Relaxed surfaces of Zr2Au3 (P4/nmm)

Miller indices refer to the conventional cell with roughly a = 3.6 Å, c = 15.3 Å. A slab's termination, or an adsorbate's site, needn't be the most stable one. Unless it was free, the lattice is the bulk crystal's, which may come from another functional.

A (110) slab with Au5 beyond the crystal's formula (32 Au and 18 Zr atoms), relaxed in r2SCAN+rVV10:
50
Lattice="5.0113 0 0 0 15.1167 0 0 0 25.0227" pbc="T T F"
Au 2.506 2.392 7.426
Au 0 12.943 7.426
Zr 0 0.967 7.494
Au 0 3.913 7.474
Zr 2.506 5.385 7.491
Au 0 6.876 7.496
Au 2.506 8.359 7.484
Zr 0 9.871 7.502
Au 2.506 11.342 7.623
Au 2.506 14.424 7.799
Au 0 2.336 9.941
Zr 0 5.356 9.921
Zr 2.506 0.95 9.988
Au 2.506 3.914 10.001
Au 2.506 6.824 10.02
Au 0 8.305 10.023
Zr 2.506 9.761 9.964
Au 0 11.196 10.005
Zr 0 14.087 9.991
Au 2.506 12.707 10.193
Au 0 3.924 12.411
Zr 0 0.928 12.477
Au 2.506 2.379 12.481
Zr 2.506 5.353 12.503
Au 0 6.834 12.509
Au 2.506 8.282 12.514
Zr 0 9.764 12.52
Au 0 12.738 12.542
Zr 2.506 14.188 12.545
Au 2.506 11.192 12.612
Au 0 2.41 14.829
Zr 2.506 1.029 15.032
Au 2.506 3.921 15.018
Au 2.506 6.812 14.999
Au 0 8.293 15.003
Au 0 11.203 15.022
Zr 0 14.166 15.035
Zr 0 5.356 15.059
Zr 2.506 9.76 15.102
Au 2.506 12.78 15.082
Au 0 0.693 17.223
Au 0 3.775 17.399
Zr 2.506 5.245 17.52
Au 0 6.758 17.538
Au 2.506 8.24 17.527
Zr 0 9.732 17.532
Au 2.506 11.204 17.548
Zr 2.506 14.15 17.528
Au 2.506 2.174 17.597
Au 0 12.724 17.597

A (110) slab (30 Au and 20 Zr atoms, net moment 2.1 μB), relaxed in r2SCAN+rVV10:
50
Lattice="5.0113 0 0 0 15.1167 0 0 0 25.0227" pbc="T T F"
Au 2.506 2.329 7.463
Au 0 3.914 7.527
Zr 2.506 5.358 7.48
Au 0 6.827 7.498
Au 2.506 8.29 7.498
Zr 0 9.759 7.48
Au 2.506 11.203 7.527
Au 0 12.788 7.463
Zr 0 0.976 7.592
Zr 2.506 14.141 7.592
Zr 2.506 0.966 10.003
Au 2.506 3.929 9.985
Zr 0 5.358 9.951
Au 2.506 6.818 10.022
Au 0 8.298 10.022
Zr 2.506 9.758 9.951
Au 0 11.188 9.985
Zr 0 14.151 10.003
Au 0 2.385 10.051
Au 2.506 12.732 10.051
Zr 0 0.948 12.511
Au 2.506 2.391 12.511
Au 0 3.923 12.511
Zr 2.506 5.353 12.511
Au 0 6.833 12.511
Au 2.506 8.283 12.511
Zr 0 9.764 12.511
Au 2.506 11.194 12.511
Au 0 12.725 12.511
Zr 2.506 14.169 12.511
Zr 2.506 0.966 15.02
Au 0 2.385 14.972
Au 2.506 3.929 15.038
Au 2.506 6.818 15.001
Au 0 8.298 15.001
Au 0 11.188 15.038
Au 2.506 12.732 14.972
Zr 0 14.151 15.02
Zr 0 5.358 15.071
Zr 2.506 9.758 15.071
Zr 0 0.976 17.431
Zr 2.506 14.141 17.431
Au 0 3.914 17.496
Zr 2.506 5.358 17.542
Au 0 6.827 17.525
Au 2.506 8.29 17.525
Zr 0 9.759 17.542
Au 2.506 11.203 17.496
Au 2.506 2.329 17.56
Au 0 12.788 17.56

A (110) slab with Au10 beyond the crystal's formula (34 Au and 16 Zr atoms), relaxed in r2SCAN+rVV10:
50
Lattice="5.0113 0 0 0 15.1167 0 0 0 25.0227" pbc="T T F"
Au 2.506 2.38 7.358
Au 0 12.737 7.358
Zr 2.506 5.306 7.529
Au 0 6.822 7.472
Au 2.506 8.295 7.472
Zr 0 9.811 7.529
Au 0 3.86 7.586
Au 2.506 11.257 7.586
Au 0 0.809 7.839
Au 2.506 14.308 7.839
Zr 2.506 1.029 9.916
Zr 0 14.088 9.916
Au 2.506 3.92 10.028
Zr 0 5.374 9.95
Au 2.506 6.815 10.016
Au 0 8.302 10.016
Zr 2.506 9.743 9.95
Au 0 11.197 10.028
Au 0 2.419 10.161
Au 2.506 12.698 10.161
Zr 0 0.9 12.511
Au 2.506 2.345 12.511
Au 0 3.953 12.511
Zr 2.506 5.353 12.511
Au 0 6.85 12.511
Au 2.506 8.267 12.511
Zr 0 9.764 12.511
Au 2.506 11.163 12.511
Au 0 12.772 12.511
Zr 2.506 14.217 12.511
Au 0 2.419 14.861
Au 2.506 12.698 14.861
Au 2.506 3.92 14.994
Au 2.506 6.815 15.006
Au 0 8.302 15.006
Au 0 11.197 14.994
Zr 2.506 1.029 15.107
Zr 0 5.374 15.072
Zr 2.506 9.743 15.072
Zr 0 14.088 15.107
Au 0 0.809 17.184
Au 2.506 14.308 17.184
Au 0 3.86 17.436
Au 2.506 11.257 17.436
Zr 2.506 5.306 17.494
Zr 0 9.811 17.494
Au 0 6.822 17.55
Au 2.506 8.295 17.55
Au 2.506 2.38 17.665
Au 0 12.737 17.665
